Relaxed crystal structures

Ba3IrO7 (P4/mbm), relaxed in r2SCAN:
{"group": "P4/mbm", "cell": {"a": 7.836, "c": 5.662}, "sites": [["Ba", "2a", 0, 0, 0], ["Ba", "4h", 0.1832, 0.6832, 0.5], ["Ir", "2d", 0, 0.5, 0], ["O", "2b", 0, 0, 0.5], ["O", "4g", 0.1701, 0.6701, 0], ["O", "8k", 0.3829, 0.8829, 0.2366]]}

Cs2Na2IrO4 (C2/m), relaxed in r2SCAN:
{"group": "C2/m", "cell": {"a": 11.964, "b": 5.91, "c": 9.587, "beta": 104.28}, "sites": [["Cs", "4i", 0.1634, 0, 0.3628], ["Cs", "4i", 0.1737, 0, 0.7434], ["Na", "4i", 0.2837, 0, 0.0748], ["Na", "4i", 0.4761, 0, 0.8444], ["Ir", "2a", 0, 0, 0], ["Ir", "2d", 0, 0.5, 0.5], ["O", "4i", 0.376, 0, 0.5935], ["O", "4i", 0.3945, 0, 0.3125], ["O", "8j", 0.1167, 0.2291, 0.0291]]}

Ba3CaIr2O9 (P-3m1), relaxed in r2SCAN:
{"group": "P-3m1", "cell": {"a": 5.826, "c": 7.165}, "sites": [["Ba", "1a", 0, 0, 0], ["Ba", "2d", "1/3", "2/3", 0.3351], ["Ca", "1b", 0, 0, 0.5], ["Ir", "2d", "1/3", "2/3", 0.8417], ["O", "3e", 0.5, 0, 0], ["O", "6i", 0.1787, 0.8213, 0.6861]]}

Ba2BiIrO6 (R-3), relaxed in r2SCAN:
{"group": "R-3", "cell": {"a": 6.044, "c": 14.506}, "sites": [["Ba", "6c", 0, 0, 0.2515], ["Bi", "3a", 0, 0, 0], ["Ir", "3b", 0, 0, 0.5], ["O", "18f", 0.0258, 0.4701, 0.2439]]}

Sr3CdIrO6 (R-3c), relaxed in r2SCAN:
{"group": "R-3c", "cell": {"a": 9.628, "c": 11.689}, "sites": [["Sr", "18e", 0.3624, 0, 0.25], ["Cd", "6a", 0, 0, 0.25], ["Ir", "6b", 0, 0, 0], ["O", "36f", 0.0215, 0.1776, 0.3947]]}
